Relaxed structures: R-3c LaAlO3(01-12) on I41/a CaMoO4(001)

1 cell of LaAlO3(01-12) on 1 of CaMoO4(001), with [01-1-1] along [100]; the film is strained by −2.4% and −2.6% in the plane and +2.1% along its normal. The learned potential PET-MAD placed the film on the substrate, for up to three pairs of terminations. DFT then relaxed up to 6 Å on each side of the interface, with the rest of the substrate held and the rest of the film rigid, and the same atoms of each slab alone.

The interface (10 Al, 7 Ca, 10 La, 7 Mo and 58 O atoms), relaxed in r2SCAN+rVV10:
92
Lattice="5.2092 0 0 0 5.2092 0 0 0 53.76" pbc="T T F"
O 4.327 1.164 6.98
O 0.876 4.057 6.978
Mo 5.205 0.004 7.953
Ca 2.602 2.605 8.006
O 1.283 0.893 8.857
O 3.923 4.317 8.856
O 3.955 1.758 9.792
O 1.255 3.451 9.794
Ca 2.603 0 10.73
Mo 0 2.604 10.734
O 0.802 1.357 11.706
O 4.406 3.852 11.706
O 3.404 1.343 12.615
O 1.805 3.866 12.615
Ca 0 0 13.583
Mo 2.605 2.605 13.583
O 1.343 1.805 14.551
O 3.866 3.404 14.551
O 3.866 0.799 15.441
O 1.343 4.41 15.441
Mo 2.605 0 16.409
Ca 0 2.605 16.409
O 1.805 1.262 17.377
O 3.404 3.947 17.377
O 4.41 1.262 18.268
O 0.799 3.947 18.268
Mo 0 0 19.236
Ca 2.605 2.605 19.236
O 1.262 0.799 20.204
O 3.947 4.41 20.204
O 3.972 1.785 21.09
O 1.234 3.426 21.088
Ca 2.607 5.207 22.049
Mo 0.001 2.604 22.066
O 0.882 1.407 23.044
O 4.331 3.793 23.056
O 3.473 1.245 23.887
O 1.739 3.958 23.879
Mo 2.601 2.6 24.671
Ca 0.002 5.206 25.069
O 1.393 1.885 25.727
O 3.784 3.312 25.756
O 0.07 5.133 27.318
La 0.061 2.687 27.725
Al 0.056 0.056 29.212
O 1.371 1.389 29.334
O 3.983 1.426 29.282
O 1.34 3.888 29.429
O 3.948 3.924 29.427
Al 2.665 2.637 29.573
La 2.662 0.032 31.233
O 0.031 0.129 31.277
O 2.678 2.562 31.367
La 0.062 2.653 31.355
O 1.446 4.046 33.148
Al 0.052 0.045 33.233
O 4.049 3.868 33.196
O 3.878 1.269 33.333
O 1.27 1.43 33.306
Al 2.657 2.654 33.269
La 2.651 0.056 35.174
La 0.043 2.642 35.174
O 2.629 2.747 35.173
O 0.065 5.161 35.175
O 1.423 1.268 37.041
O 4.029 1.433 37.014
Al 0.04 0.047 37.104
Al 2.644 2.651 37.104
O 1.263 3.873 37.193
O 3.864 4.035 37.166
La 2.638 0.038 39.034
O 0.015 0.142 39.033
O 2.66 2.556 39.035
La 0.036 2.661 39.034
O 4.018 3.873 40.902
O 1.415 4.037 40.874
Al 0.03 0.047 40.964
O 1.25 1.43 41.026
Al 2.634 2.652 40.964
O 3.858 1.269 41.053
O 2.62 2.767 42.834
La 0.017 2.646 42.86
O 0.042 5.15 42.929
La 2.624 0.071 42.961
Al 2.625 2.677 44.625
O 3.96 1.425 44.727
O 1.349 1.377 44.751
O 1.286 3.848 44.943
O 3.912 3.901 44.938
Al 0.023 0.004 44.977
La 0.019 2.47 46.521
O 0.013 0.345 46.803

The strained slab of R-3c LaAlO3(01-12) alone (10 Al, 10 La and 30 O atoms), relaxed in r2SCAN+rVV10:
50
Lattice="5.2092 0 0 0 5.2092 0 0 0 33.6" pbc="T T F"
O 0.075 4.944 7.085
La 0.068 2.788 7.378
Al 0.061 0.079 8.903
O 1.369 1.422 8.945
O 3.992 1.449 8.927
O 3.953 3.925 9.148
O 1.353 3.901 9.173
Al 2.67 2.636 9.264
La 2.669 0.029 10.928
O 0.04 0.168 10.957
La 0.067 2.661 11.03
O 2.679 2.529 11.055
O 1.448 4.047 12.828
Al 0.057 0.053 12.919
O 4.05 3.874 12.869
O 3.882 1.271 13.024
O 1.274 1.432 12.997
Al 2.66 2.651 12.954
La 2.655 0.058 14.865
La 0.048 2.644 14.865
O 2.634 2.748 14.865
O 0.07 5.162 14.866
O 1.428 1.27 16.733
O 4.034 1.434 16.706
Al 0.044 0.049 16.795
Al 2.649 2.653 16.795
O 1.268 3.875 16.884
O 3.869 4.037 16.857
La 2.642 0.04 18.726
O 0.019 0.144 18.725
O 2.664 2.558 18.726
La 0.041 2.663 18.725
O 4.023 3.875 20.593
O 1.419 4.039 20.566
Al 0.034 0.049 20.655
O 3.862 1.271 20.744
O 1.254 1.432 20.717
Al 2.639 2.653 20.655
O 2.625 2.769 22.526
La 0.022 2.648 22.551
O 0.047 5.152 22.621
La 2.629 0.073 22.652
Al 2.629 2.678 24.316
O 1.353 1.379 24.443
O 3.965 1.427 24.418
O 1.291 3.85 24.634
O 3.917 3.903 24.629
Al 0.028 0.006 24.669
La 0.024 2.472 26.212
O 0.017 0.347 26.494
